Relaxed structures from a DFT study of these cases:
- W on In's site with added H near the interface of amorphous Al2O3 on bixbyite In2O3(001)
- W on In's site near the interface of amorphous Al2O3 on bixbyite In2O3(001)

They can include metastable forms and reference structures, such as a clean host or a free molecule. Learned potentials proposed many of the starting structures, and made any amorphous part.

A periodic cell (Al44HIn47O138W, charge +1, net moment 1 μB), relaxed in HSE06:
231
Lattice="10.1571 0 0 0 10.1571 0 0 0 26.5713" pbc="T T T"
O 9.586 3.231 0.006
O 6.441 3.994 0.184
O 1.949 4.509 0.273
O 3.869 9.498 0.368
In 2.681 7.79 0.951
In 7.869 2.695 1.125
In 0.081 4.963 1.083
In 7.607 7.765 1.145
In 0.211 9.846 1.077
In 5.291 0.583 1.25
In 2.708 2.797 1.243
In 5.352 5.441 1.271
O 9.312 1.247 2.115
O 6.312 9.102 2.139
O 1.187 6.435 2.155
O 4.186 4.057 2.256
O 4.002 6.803 2.336
O 1.709 9.177 2.425
O 8.741 4.138 2.497
O 6.794 6.352 2.534
O 9.069 8.67 2.485
O 3.66 1.351 2.561
O 6.495 1.736 2.639
O 1.374 3.632 2.696
In 7.822 0.132 3.324
In 2.644 5.252 3.314
In 0.476 7.767 3.65
In 9.974 2.682 3.684
In 5.518 7.773 3.662
In 4.908 2.687 3.764
In 2.658 0.166 3.992
In 7.79 5.231 4.063
O 6.434 3.689 4.83
O 9.109 6.81 4.826
O 4.008 8.738 4.761
O 8.739 1.282 4.88
O 1.341 1.713 4.855
O 3.645 4.144 4.931
O 1.727 6.359 4.894
O 6.788 9.203 4.862
O 6.321 6.449 5.243
O 1.251 9.118 5.215
O 4.091 1.347 5.292
O 9.202 4.04 5.285
In 0.147 0.504 6.217
In 2.68 2.712 6.235
In 7.761 2.695 6.224
In 5.206 4.911 6.227
In 0.157 5.591 6.226
In 2.676 7.789 6.203
In 7.754 7.794 6.2
In 5.225 9.975 6.2
O 6.331 1.362 7.195
O 4.099 6.452 7.203
O 9.182 9.136 7.182
O 1.264 4.063 7.267
O 6.766 4.128 7.546
O 3.643 9.21 7.547
O 1.702 1.296 7.6
O 8.739 6.402 7.594
O 1.341 6.825 7.649
O 6.41 8.755 7.626
O 9.096 1.728 7.661
O 3.997 3.679 7.706
In 7.748 0.152 8.402
In 2.681 5.269 8.428
In 4.872 7.803 8.744
In 9.964 7.795 8.742
In 0.468 2.7 8.758
In 5.557 2.7 8.766
In 2.684 0.173 9.098
In 7.718 5.265 9.051
O 9.078 3.776 9.802
O 6.804 1.278 9.94
O 4.008 1.741 9.946
O 6.441 6.831 9.851
O 1.322 8.764 9.89
O 8.723 9.139 9.933
O 3.647 6.379 9.955
O 1.623 4.233 10.085
O 6.353 4.06 10.295
O 4.086 9.154 10.31
O 1.259 1.372 10.356
O 9.293 6.263 10.423
In 5.192 0.535 11.327
In 7.77 2.717 11.254
H 0.105 3.127 11.291
W 0.12 4.788 11.29
In 5.243 5.594 11.279
In 2.683 7.811 11.276
In 7.716 7.791 11.309
In 0.12 9.988 11.309
In 2.677 2.676 11.382
O 4.123 4.036 12.168
O 6.285 9.146 12.232
O 1.155 6.317 12.289
O 9.159 1.388 12.382
O 8.813 4.223 12.543
O 6.415 1.833 12.623
O 6.791 6.355 12.6
O 9.097 8.773 12.628
O 4.013 6.88 12.67
O 1.679 9.133 12.653
O 3.601 1.303 12.848
O 1.354 3.752 12.781
In 7.66 0.141 13.444
In 2.752 5.296 13.4
In 0.393 7.713 13.788
In 4.913 2.725 13.871
In 10.015 2.712 13.931
In 5.51 7.743 13.941
In 7.864 5.323 14.157
In 2.558 0.028 14.289
O 3.827 4.247 14.81
O 8.909 6.988 14.845
O 6.988 8.947 14.872
O 4.174 9.043 14.98
O 1.064 1.393 15.057
O 6.722 3.571 15.072
O 8.679 1.133 15.193
O 5.808 1.235 15.191
O 6.106 6.134 15.238
O 2.136 6.29 15.233
O 9.342 4.17 15.276
O 1.092 8.897 15.414
Al 7.25 2.001 15.791
Al 8.005 8.069 15.952
Al 4.784 0.13 16.086
Al 10.146 0.16 16.089
O 3.341 1.15 16.226
Al 6.028 4.735 16.258
Al 3.051 4.906 16.287
O 1.587 3.849 16.379
Al 1.926 2.078 16.724
Al 0.039 4.752 16.7
Al 1.66 7.265 16.68
O 9.141 9.056 16.915
O 4.63 4.084 17.117
O 0.094 6.48 17.167
O 7.468 4.867 17.384
O 7.068 7.592 17.353
O 0.648 1.061 17.518
O 7.294 2.058 17.552
O 2.836 6.097 17.631
O 5.578 9.89 17.578
O 1.456 8.477 18.017
O 9.76 3.915 18.289
O 2.451 2.781 18.445
Al 7.994 3.461 18.418
Al 7.598 6.312 18.402
Al 9.857 8.145 18.368
Al 4.173 3.2 18.568
Al 5.856 8.286 18.579
Al 6.503 0.81 18.723
O 4.138 7.98 18.956
Al 0.763 0.707 19.269
Al 1.095 3.591 19.341
Al 2.602 8.708 19.344
O 5.003 1.806 19.375
Al 3.346 6.208 19.398
O 6.217 6.591 19.396
O 8.908 6.953 19.445
O 6.82 9.404 19.595
O 9.739 9.544 19.599
O 6.934 3.911 19.721
O 4.288 4.564 19.658
O 2.46 0.26 19.754
O 7.712 1.448 20.034
O 0.302 2.197 20.155
O 1.877 4.89 20.228
O 2.117 7.328 20.304
Al 5.948 5.322 20.602
Al 8.239 9.839 20.658
Al 3.937 1.016 20.781
Al 6.498 2.574 20.923
O 4.293 6.267 21.211
Al 8.575 6.789 21.257
Al 3.703 4.244 21.421
O 3.105 2.483 21.507
Al 9.275 2.273 21.564
Al 1.673 6.167 21.639
O 5.54 1.237 21.738
O 7.316 5.684 21.735
O 5.459 3.953 21.79
O 7.905 8.378 21.797
O 3.744 9.508 21.78
O 9.188 0.543 22.011
O 10.063 6.125 22
O 7.769 2.953 22.108
Al 3.996 7.724 22.196
O 0.156 3.398 22.494
O 2.495 4.681 22.672
Al 1.833 2.869 22.814
O 2.412 7.355 22.866
O 1.504 0.987 22.956
Al 6.954 4.247 23.091
Al 2.947 0.01 23.211
Al 6.949 8.314 23.341
Al 0.015 0.095 23.407
Al 9.98 4.965 23.401
Al 5.738 1.206 23.484
O 5.233 7.742 23.485
O 0.129 8.593 23.968
O 6.909 10.04 23.984
O 4.119 0.937 24.133
O 6.173 2.745 24.178
O 8.45 4.701 24.166
O 6.141 5.399 24.185
O 7.963 7.417 24.445
Al 1.773 7.715 24.543
O 1.648 3.174 24.596
O 0.876 5.889 24.563
O 2.514 9.363 24.665
O 9.497 1.071 24.786
Al 4.842 6.364 24.9
Al 2.329 4.88 25.165
Al 7.514 5.842 25.243
O 4.11 4.6 25.3
Al 7.934 0.364 25.381
Al 9.467 7.804 25.406
O 3.149 6.827 25.469
Al 0.471 2.271 25.581
Al 5.268 3.283 25.585
Al 3.232 0.489 25.758
O 6.037 6.73 26.302
O 0.891 8.096 26.344
O 8.627 9.169 26.327
O 4.218 2.02 26.445
O 1.592 1.19 26.539
O 6.955 1.169 26.537
O 8.802 6.363 26.546

A periodic cell (Al44HIn47O138W, net moment 2 μB), relaxed in HSE06:
231
Lattice="10.1571 0 0 0 10.1571 0 0 0 26.5713" pbc="T T T"
O 6.446 4.001 0.168
O 1.946 4.499 0.261
O 3.872 9.493 0.356
In 2.678 7.788 0.957
In 7.869 2.695 1.124
In 0.086 4.955 1.094
In 0.211 9.846 1.08
In 5.291 0.578 1.25
In 2.711 2.796 1.246
In 7.615 7.763 1.151
In 5.359 5.441 1.277
O 9.311 1.249 2.103
O 1.193 6.438 2.146
O 6.315 9.1 2.13
O 4.191 4.052 2.246
O 4.006 6.8 2.327
O 1.713 9.176 2.412
O 8.739 4.138 2.488
O 6.801 6.351 2.528
O 9.075 8.67 2.477
O 3.662 1.348 2.55
O 6.497 1.737 2.627
O 1.369 3.639 2.683
In 7.823 0.133 3.328
In 2.65 5.252 3.32
In 9.977 2.682 3.688
In 0.479 7.765 3.653
In 5.52 7.773 3.667
In 4.912 2.685 3.766
In 2.661 0.166 3.992
In 7.793 5.23 4.066
O 1.346 1.713 4.843
O 6.439 3.688 4.824
O 9.11 6.809 4.82
O 4.005 8.738 4.752
O 8.743 1.28 4.873
O 3.649 4.143 4.923
O 1.727 6.359 4.889
O 6.789 9.202 4.855
O 6.323 6.448 5.235
O 1.251 9.117 5.205
O 4.094 1.347 5.282
O 9.207 4.038 5.277
In 0.151 0.501 6.217
In 2.682 2.711 6.237
In 7.763 2.694 6.225
In 5.208 4.913 6.229
In 0.16 5.588 6.23
In 2.679 7.79 6.204
In 7.757 7.793 6.202
In 5.226 9.976 6.202
O 6.331 1.363 7.196
O 4.103 6.454 7.202
O 9.186 9.133 7.181
O 1.265 4.061 7.268
O 6.769 4.128 7.544
O 3.647 9.212 7.544
O 1.703 1.293 7.593
O 8.745 6.398 7.594
O 1.347 6.825 7.649
O 6.415 8.753 7.623
O 9.095 1.727 7.657
O 3.998 3.68 7.703
In 7.751 0.151 8.404
In 2.684 5.269 8.43
In 4.877 7.803 8.743
In 9.971 7.797 8.739
In 0.466 2.698 8.756
In 5.557 2.699 8.767
In 2.688 0.175 9.095
In 7.721 5.263 9.05
O 9.082 3.78 9.808
O 6.807 1.275 9.947
O 6.446 6.829 9.854
O 1.326 8.765 9.896
O 8.726 9.137 9.938
O 4.011 1.744 9.954
O 3.652 6.376 9.962
O 1.624 4.244 10.1
O 6.356 4.057 10.3
O 4.091 9.153 10.312
O 1.261 1.376 10.357
O 9.291 6.261 10.435
In 5.198 0.533 11.322
In 7.776 2.716 11.254
H 0.104 3.133 11.301
W 0.123 4.793 11.295
In 5.246 5.593 11.277
In 2.686 7.813 11.274
In 7.718 7.789 11.306
In 0.12 9.992 11.304
In 2.677 2.676 11.382
O 4.128 4.035 12.179
O 6.283 9.141 12.243
O 1.153 6.32 12.304
O 9.165 1.389 12.395
O 6.421 1.83 12.633
O 8.817 4.22 12.561
O 6.791 6.357 12.608
O 9.093 8.775 12.636
O 4.013 6.883 12.679
O 1.677 9.133 12.662
O 1.36 3.753 12.793
O 3.601 1.306 12.863
In 7.664 0.139 13.44
In 2.756 5.298 13.399
In 0.388 7.716 13.783
In 4.915 2.73 13.864
In 10.016 2.716 13.929
In 5.511 7.75 13.936
In 7.868 5.327 14.156
In 2.56 0.029 14.285
O 3.842 4.263 14.821
O 8.91 6.991 14.859
O 6.984 8.958 14.882
O 4.169 9.043 14.995
O 1.066 1.392 15.069
O 6.726 3.575 15.078
O 8.68 1.13 15.208
O 5.8 1.246 15.207
O 6.112 6.147 15.248
O 2.131 6.285 15.241
O 9.344 4.17 15.29
O 1.095 8.889 15.429
Al 7.251 2.002 15.792
Al 7.999 8.072 15.953
Al 4.781 0.134 16.092
Al 10.142 0.161 16.092
Al 6.018 4.738 16.25
O 3.341 1.152 16.252
Al 3.05 4.917 16.288
O 1.592 3.853 16.393
Al 1.922 2.077 16.726
Al 0.046 4.762 16.702
Al 1.658 7.286 16.669
O 9.139 9.056 16.922
O 4.63 4.088 17.126
O 0.098 6.489 17.18
O 7.459 4.873 17.386
O 7.065 7.601 17.361
O 0.642 1.064 17.524
O 7.296 2.059 17.557
O 2.838 6.109 17.633
O 5.575 9.892 17.587
O 1.457 8.484 18.024
O 9.757 3.923 18.292
Al 7.99 3.47 18.411
Al 7.592 6.316 18.402
Al 9.858 8.139 18.366
O 2.448 2.777 18.454
Al 4.169 3.198 18.567
Al 5.853 8.29 18.582
Al 6.505 0.811 18.723
O 4.138 7.984 18.967
Al 0.761 0.704 19.269
Al 1.09 3.59 19.338
Al 2.601 8.709 19.349
O 5.005 1.808 19.379
Al 3.337 6.207 19.398
O 6.213 6.592 19.399
O 8.903 6.952 19.447
O 6.817 9.406 19.6
O 9.739 9.54 19.603
O 6.932 3.908 19.72
O 4.283 4.562 19.66
O 2.458 0.261 19.759
O 7.713 1.444 20.041
O 0.299 2.195 20.154
O 1.869 4.894 20.22
O 2.114 7.329 20.308
Al 5.945 5.319 20.599
Al 8.238 9.835 20.66
Al 3.935 1.016 20.781
Al 6.493 2.571 20.922
O 4.29 6.263 21.213
Al 8.571 6.786 21.256
Al 3.703 4.244 21.421
O 3.103 2.483 21.506
Al 9.266 2.268 21.557
Al 1.669 6.165 21.64
O 5.537 1.234 21.738
O 7.314 5.679 21.731
O 5.456 3.95 21.788
O 7.902 8.375 21.796
O 3.742 9.505 21.777
O 9.185 0.54 22.011
O 10.059 6.121 21.997
O 7.764 2.95 22.108
Al 3.991 7.722 22.195
O 0.149 3.396 22.486
O 2.487 4.679 22.662
Al 1.826 2.867 22.807
O 1.502 0.984 22.946
O 2.407 7.355 22.865
Al 6.95 4.244 23.091
Al 2.944 0.008 23.208
Al 6.947 8.312 23.342
Al 0.015 0.093 23.406
Al 9.974 4.96 23.399
Al 5.737 1.203 23.484
O 5.23 7.744 23.48
O 0.124 8.59 23.96
O 6.909 10.038 23.98
O 4.117 0.933 24.127
O 6.169 2.745 24.171
O 8.445 4.697 24.163
O 6.139 5.401 24.174
O 7.96 7.411 24.438
Al 1.769 7.714 24.547
O 1.644 3.172 24.584
O 0.874 5.882 24.553
O 2.51 9.362 24.66
O 9.497 1.073 24.78
Al 4.838 6.355 24.899
Al 2.327 4.879 25.16
Al 7.506 5.837 25.247
O 4.107 4.591 25.279
Al 7.935 0.365 25.379
Al 9.463 7.8 25.403
O 3.146 6.818 25.459
Al 0.473 2.272 25.58
Al 5.266 3.28 25.583
Al 3.231 0.489 25.757
O 6.032 6.724 26.292
O 0.893 8.087 26.327
O 8.627 9.168 26.319
O 4.218 2.018 26.437
O 1.595 1.189 26.528
O 6.95 1.175 26.524
O 8.8 6.362 26.539
O 9.583 3.233 26.567
